Relaxed structures from a DFT study of these cases:
- Zr (P63/mmc)
- pseudomorphic Zr on monolayer MoS2

They can include metastable forms and reference structures, such as a clean host or a free molecule. Learned potentials proposed many of the starting structures, and made any amorphous part.

Whole layers (MoS2Zr, net moment 2.1 μB), relaxed in r2SCAN+rVV10:
4
Lattice="3.1724 0 0 1.5862 2.7474 0 0 0 25.1" pbc="T T F"
S 1.586 0.916 1.888
Mo 0 0 3.407
S 1.586 0.916 5.208
Zr 3.172 1.832 7.114

Whole layers (MoS2Zr, net moment 0.3 μB), relaxed in r2SCAN+rVV10:
4
Lattice="3.1724 0 0 1.5862 2.7474 0 0 0 25.1" pbc="T T F"
S 1.586 0.916 1.982
Mo 0 0 3.532
S 1.586 0.916 5.132
Zr 1.586 0.916 7.711

Whole layers (MoS2Zr, net moment 0.9 μB), relaxed in r2SCAN+rVV10:
4
Lattice="3.1724 0 0 1.5862 2.7474 0 0 0 25.1" pbc="T T F"
S 1.388 0.801 2.024
Mo 4.56 2.633 3.554
S 1.388 0.801 5.252
Zr 4.56 2.633 6.986

Whole layers (MoS2Zr, net moment 0.5 μB), relaxed in PBEsol:
4
Lattice="3.1408 0 0 1.5704 2.72 0 0 0 24.85" pbc="T T F"
S 1.57 0.907 1.946
Mo 0 0 3.483
S 1.57 0.907 5.165
Zr 0 0 6.867

Whole layers (MoS2Zr, net moment 0.6 μB), relaxed in rev-vdW-DF2:
4
Lattice="3.1701 0 0 1.585 2.7454 0 0 0 25.0817" pbc="T T F"
S 1.585 0.915 1.963
Mo 0 0 3.507
S 1.585 0.915 5.211
Zr 0 0 6.937

Whole layers (MoS2Zr2, net moment 1.2 μB), relaxed in r2SCAN+rVV10:
5
Lattice="3.1724 0 0 1.5862 2.7474 0 0 0 25.1" pbc="T T F"
S 1.586 0.916 1.943
Mo 0 0 3.473
S 1.586 0.916 5.178
Zr 0 0 6.998
Zr 3.172 1.832 9.502

Whole layers (MoS2Zr2, net moment 1.2 μB), relaxed in r2SCAN+rVV10:
5
Lattice="3.1724 0 0 1.5862 2.7474 0 0 0 25.1" pbc="T T F"
S 1.586 0.916 1.957
Mo 0 0 3.509
S 1.586 0.916 5.107
Zr 1.586 0.916 7.778
Zr 3.172 1.832 10.257

Whole layers (MoS2Zr2, net moment 0.8 μB), relaxed in r2SCAN+rVV10:
5
Lattice="3.1724 0 0 1.5862 2.7474 0 0 0 25.1" pbc="T T F"
S 1.586 0.916 1.969
Mo 0 0 3.521
S 1.586 0.916 5.117
Zr 1.586 0.916 7.774
Zr 0 0 10.226

Whole layers (MoS2Zr2, net moment 1 μB), relaxed in r2SCAN+rVV10:
5
Lattice="3.1724 0 0 1.5862 2.7474 0 0 0 25.1" pbc="T T F"
S 2.379 1.374 2.281
Mo 0.793 0.458 3.815
S 2.379 1.374 5.504
Zr 0.793 0.458 7.329
Zr 2.379 1.374 9.838

Whole layers (MoS2Zr2, net moment 0.2 μB), relaxed in r2SCAN+rVV10:
5
Lattice="3.1724 0 0 1.5862 2.7474 0 0 0 25.1" pbc="T T F"
S 1.586 0.916 1.912
Mo 0 0 3.432
S 1.586 0.916 5.201
Zr 3.172 1.832 7.144
Zr 0 0 9.581

Whole layers (MoS2Zr2, net moment 1.7 μB), relaxed in r2SCAN+rVV10:
5
Lattice="3.1724 0 0 1.5862 2.7474 0 0 0 25.1" pbc="T T F"
S 1.428 0.824 1.931
Mo 4.6 2.656 3.457
S 1.428 0.825 5.216
Zr 3.014 1.74 7.181
Zr 1.427 0.824 9.645

Whole layers (MoS2Zr2), relaxed in PBEsol:
5
Lattice="3.1408 0 0 1.5704 2.72 0 0 0 24.85" pbc="T T F"
S 1.57 0.907 1.916
Mo 0 0 3.461
S 1.57 0.907 5.128
Zr 0 0 6.949
Zr 1.57 0.907 9.407

Whole layers (MoS2Zr2), relaxed in rev-vdW-DF2:
5
Lattice="3.1701 0 0 1.585 2.7454 0 0 0 25.0817" pbc="T T F"
S 1.585 0.915 1.935
Mo 0 0 3.488
S 1.585 0.915 5.175
Zr 0 0 7.019
Zr 1.585 0.915 9.483

Whole layers (MoS2Zr3, net moment 0.8 μB), relaxed in r2SCAN+rVV10:
6
Lattice="3.1724 0 0 1.5862 2.7474 0 0 0 25.1" pbc="T T F"
S 1.586 0.916 1.92
Mo 0 0 3.453
S 1.586 0.916 5.141
Zr 0 0 6.955
Zr 1.586 0.916 9.587
Zr 3.172 1.832 12.079

Whole layers (MoS2Zr3, net moment 0.7 μB), relaxed in r2SCAN+rVV10:
6
Lattice="3.1724 0 0 1.5862 2.7474 0 0 0 25.1" pbc="T T F"
S 1.586 0.916 1.925
Mo 0 0 3.45
S 1.586 0.916 5.161
Zr 0 0 6.948
Zr 3.172 1.832 9.587
Zr 1.586 0.916 12.064

Whole layers (MoS2Zr3, net moment 1.5 μB), relaxed in r2SCAN+rVV10:
6
Lattice="3.1724 0 0 1.5862 2.7474 0 0 0 25.1" pbc="T T F"
S 1.586 0.916 1.877
Mo 0 0 3.399
S 1.586 0.916 5.162
Zr 3.172 1.832 7.118
Zr 0 0 9.672
Zr 1.586 0.916 12.163

Whole layers (MoS2Zr3, net moment 1.6 μB), relaxed in r2SCAN+rVV10:
6
Lattice="3.1724 0 0 1.5862 2.7474 0 0 0 25.1" pbc="T T F"
S 1.452 0.839 1.89
Mo 4.625 2.67 3.415
S 1.451 0.837 5.171
Zr 3.039 1.755 7.133
Zr 4.631 2.674 9.721
Zr 3.043 1.757 12.221

Whole layers (MoS2Zr3, net moment 0.8 μB), relaxed in r2SCAN+rVV10:
6
Lattice="3.1724 0 0 1.5862 2.7474 0 0 0 25.1" pbc="T T F"
S 1.586 0.916 1.82
Mo 0 0 3.355
S 1.586 0.916 5.08
Zr 3.172 1.832 7.165
Zr 1.586 0.916 9.753
Zr 3.172 1.832 12.25

Whole layers (MoS2Zr3), relaxed in r2SCAN+rVV10:
6
Lattice="3.1724 0 0 1.5862 2.7474 0 0 0 25.1" pbc="T T F"
S 1.586 0.916 1.861
Mo 0 0 3.391
S 1.586 0.916 5.13
Zr 3.172 1.832 7.135
Zr 1.586 0.916 9.709
Zr 0 0 12.197

Whole layers (MoS2Zr3, net moment 0.9 μB), relaxed in r2SCAN+rVV10:
6
Lattice="3.1724 0 0 1.5862 2.7474 0 0 0 25.1" pbc="T T F"
S 0.925 0.534 1.999
Mo 4.097 2.366 3.524
S 0.925 0.534 5.235
Zr 4.097 2.365 7.012
Zr 2.511 1.45 9.661
Zr 4.1 2.367 12.15

Whole layers (MoS2Zr3, net moment 0.7 μB), relaxed in r2SCAN+rVV10:
6
Lattice="3.1724 0 0 1.5862 2.7474 0 0 0 25.1" pbc="T T F"
S 1.586 0.916 1.92
Mo 0 0 3.472
S 1.586 0.916 5.07
Zr 1.586 0.916 7.715
Zr 0 0 10.351
Zr 1.586 0.916 12.845

Whole layers (MoS2Zr3, net moment 0.9 μB), relaxed in r2SCAN+rVV10:
6
Lattice="3.1724 0 0 1.5862 2.7474 0 0 0 25.1" pbc="T T F"
S 1.586 0.916 1.93
Mo 0 0 3.483
S 1.586 0.916 5.08
Zr 1.586 0.916 7.719
Zr 0 0 10.337
Zr 3.172 1.832 12.826

Whole layers (MoS2Zr3, net moment 0.5 μB), relaxed in r2SCAN+rVV10:
6
Lattice="3.1724 0 0 1.5862 2.7474 0 0 0 25.1" pbc="T T F"
S 1.236 0.713 2.105
Mo 4.405 2.543 3.647
S 1.218 0.703 5.299
Zr 2.271 1.311 7.576
Zr 0.564 0.326 10.211
Zr 2.203 1.272 12.697

Whole layers (MoS2Zr3, net moment 1.1 μB), relaxed in r2SCAN+rVV10:
6
Lattice="3.1724 0 0 1.5862 2.7474 0 0 0 25.1" pbc="T T F"
S 1.586 0.916 1.917
Mo 0 0 3.469
S 1.586 0.916 5.069
Zr 1.586 0.916 7.723
Zr 3.172 1.832 10.368
Zr 0 0 12.859

Whole layers (MoS2Zr3, net moment 0.3 μB), relaxed in r2SCAN+rVV10:
6
Lattice="3.1724 0 0 1.5862 2.7474 0 0 0 25.1" pbc="T T F"
S 1.586 0.916 1.91
Mo 0 0 3.461
S 1.586 0.916 5.061
Zr 1.586 0.916 7.721
Zr 3.172 1.832 10.375
Zr 1.586 0.916 12.876

Whole layers (MoS2Zr3, net moment 0.6 μB), relaxed in r2SCAN+rVV10:
6
Lattice="3.1724 0 0 1.5862 2.7474 0 0 0 25.1" pbc="T T F"
S 2.247 1.297 2.321
Mo 0.661 0.382 3.853
S 2.247 1.297 5.547
Zr 0.661 0.382 7.351
Zr 2.247 1.298 10.006
Zr 0.661 0.381 12.487

Whole layers (MoS2Zr3), relaxed in PBEsol:
6
Lattice="3.1408 0 0 1.5704 2.72 0 0 0 24.85" pbc="T T F"
S 1.57 0.907 1.891
Mo 0 0 3.431
S 1.57 0.907 5.107
Zr 0 0 6.907
Zr 1.57 0.907 9.506
Zr 3.141 1.813 11.959

Whole layers (MoS2Zr3), relaxed in rev-vdW-DF2:
6
Lattice="3.1701 0 0 1.585 2.7454 0 0 0 25.0817" pbc="T T F"
S 1.585 0.915 1.912
Mo 0 0 3.459
S 1.585 0.915 5.156
Zr 0 0 6.98
Zr 1.585 0.915 9.586
Zr 3.17 1.83 12.054
